Relaxed structures: KPtF6

The outermost plane of F on both faces of a (11-20) film of KPtF6 was replaced by H, N or Cl. The film has 16 atoms in its cell. They relaxed, at the in-plane lattice that an earlier step gave it.

A (11-20) film of KPtF6, about 7 Å thick, relaxed in PBEsol (Quantum ESPRESSO):
16
Lattice="4.9467 0.0087 0 -1.3212 6.3806 0 0 0 19.6472" pbc="T T F"
F 3.62 0.738 6.502
F -0.045 5.698 6.538
Pt 2.48 0.008 7.822
F 2.059 4.708 7.778
F 1.581 1.688 7.87
K 4.283 3.203 8.117
F 3.686 0.684 9.142
F 0.02 5.672 9.18
F 0.6 2.515 10.506
F 2.945 3.907 10.468
K -1.319 6.377 11.53
F 2.705 1.511 11.778
Pt 1.806 3.191 11.825
F 0.905 4.872 11.87
F 0.666 2.461 13.145
F 3.009 3.882 13.109

A (11-20) film of KPtF6, about 7 Å thick, with H for the outermost F, relaxed in PBEsol (Quantum ESPRESSO):
16
Lattice="4.9467 0.0087 0 -1.3212 6.3806 0 0 0 19.6388" pbc="T T F"
H 0.678 5.845 5.975
H 3.581 0.69 6.44
F 2.504 4.763 7.157
Pt 1.317 6.224 7.33
F 1.46 1.324 7.479
F 0.081 5.062 8.477
F 3.452 0.46 9.134
K 3.452 3.093 9.088
F 0.834 2.739 10.505
K 0.834 0.106 10.551
F 2.884 4.518 11.162
F 2.826 1.875 12.16
Pt 1.648 3.356 12.309
F 0.461 4.816 12.482
H 0.705 2.509 13.199
H 2.287 3.735 13.664

A (11-20) film of KPtF6, about 7 Å thick, with N for the outermost F, relaxed in PBEsol (Quantum ESPRESSO):
16
Lattice="4.9467 0.0087 0 -1.3212 6.3806 0 0 0 19.6388" pbc="T T F"
N 3.834 0.561 6.367
N -0.211 5.825 6.368
Pt 2.473 0.004 7.338
F 1.754 1.808 7.444
F 1.87 4.58 7.449
K -0.659 3.19 8.547
F 3.615 0.518 8.926
F 0.009 5.875 8.927
F 0.671 2.681 10.713
F 2.956 3.705 10.711
K 4.945 0.009 11.092
F 2.532 1.391 12.195
F 1.095 4.999 12.19
Pt 1.814 3.195 12.301
N 0.452 2.638 13.272
N 3.175 3.755 13.27

A (11-20) film of KPtF6, about 7 Å thick, with Cl for the outermost F, relaxed in PBEsol (Quantum ESPRESSO):
16
Lattice="4.9467 0.0087 0 -1.3212 6.3806 0 0 0 19.6388" pbc="T T F"
Cl 3.808 0.882 5.959
Cl -0.18 5.515 5.957
Pt 2.476 0.005 7.525
F 1.486 1.652 7.611
F 2.145 4.738 7.602
K 4.281 3.199 8.5
F 3.62 0.71 8.936
F 0.012 5.673 8.934
F 0.666 2.489 10.703
F 2.952 3.906 10.704
K 0.005 0 11.138
F 2.801 1.547 12.027
F 0.82 4.842 12.037
Pt 1.811 3.194 12.114
Cl 0.479 2.317 13.68
Cl 3.145 4.065 13.682
